Relaxed crystal structures

Ba2CoSi2O7 (C2/c), relaxed in PBE+U:
{"group": "C2/c", "cell": {"a": 8.545, "b": 10.829, "c": 8.562, "beta": 111.2}, "sites": [["Ba", "8f", 0.2273, 0.0402, 0.9751], ["Co", "4e", 0, 0.2572, 0.25], ["Si", "8f", 0.8873, 0.2815, 0.8626], ["O", "4e", 0, 0.3343, 0.75], ["O", "8f", 0.7012, 0.3438, 0.7657], ["O", "8f", 0.9735, 0.3525, 0.0436], ["O", "8f", 0.8916, 0.1319, 0.8675]]}

Ba2CoTi2O7 (P-421m), relaxed in r2SCAN+U:
{"group": "P-42_1m", "cell": {"a": 8.539, "c": 5.611}, "sites": [["Ba", "4e", 0.1637, 0.6637, 0.4923], ["Co", "2a", 0, 0, 0], ["Ti", "4e", 0.3569, 0.8569, 0.0397], ["O", "2c", 0, 0.5, 0.8333], ["O", "4e", 0.3592, 0.8592, 0.7207], ["O", "8f", 0.0896, 0.1748, 0.8169]]}

Ca2CoZr2O7 (C2/c), relaxed in r2SCAN+U:
{"group": "C2/c", "cell": {"a": 19.984, "b": 5.862, "c": 5.903, "beta": 90.83}, "sites": [["Ca", "8f", 0.189, 0.2224, 0.2129], ["Co", "4a", 0, 0, 0], ["Zr", "8f", 0.1098, 0.265, 0.7411], ["O", "4e", 0, 0.7601, 0.25], ["O", "8f", 0.0958, 0.0294, 0.0308], ["O", "8f", 0.1289, 0.4733, 0.4726], ["O", "8f", 0.2043, 0.1581, 0.7903]]}

Ba2CoTi2O7 (C2/c), relaxed in r2SCAN+U:
{"group": "C2/c", "cell": {"a": 20.709, "b": 5.835, "c": 5.857, "beta": 91.85}, "sites": [["Ba", "8f", 0.1808, 0.2291, 0.2381], ["Co", "4a", 0, 0, 0], ["Ti", "8f", 0.0964, 0.2863, 0.7119], ["O", "4e", 0, 0.7705, 0.25], ["O", "8f", 0.0939, 0.0235, 0.5113], ["O", "8f", 0.0974, 0.4948, 0.9927], ["O", "8f", 0.1867, 0.2558, 0.7562]]}

Sr2CoTi2O7 (Cmcm), relaxed in r2SCAN+U:
{"group": "Cmcm", "cell": {"a": 20.036, "b": 5.626, "c": 5.603}, "sites": [["Sr", "8g", 0.1819, 0.2315, 0.25], ["Co", "4a", 0, 0, 0], ["Ti", "8g", 0.1005, 0.7283, 0.25], ["O", "4c", 0, 0.7685, 0.25], ["O", "8e", 0.0939, 0, 0], ["O", "8e", 0.3946, 0, 0], ["O", "8g", 0.1942, 0.7745, 0.25]]}

Sr2CoTi2O7 (C2/c), relaxed in r2SCAN+U:
{"group": "C2/c", "cell": {"a": 20.199, "b": 5.634, "c": 5.641, "beta": 90.57}, "sites": [["Sr", "8f", 0.1823, 0.2304, 0.2439], ["Co", "4a", 0, 0, 0], ["Ti", "8f", 0.1021, 0.2731, 0.7359], ["O", "4e", 0, 0.7556, 0.25], ["O", "8f", 0.0969, 0.0036, 0.5012], ["O", "8f", 0.1062, 0.4999, 0.9968], ["O", "8f", 0.1947, 0.2309, 0.7527]]}
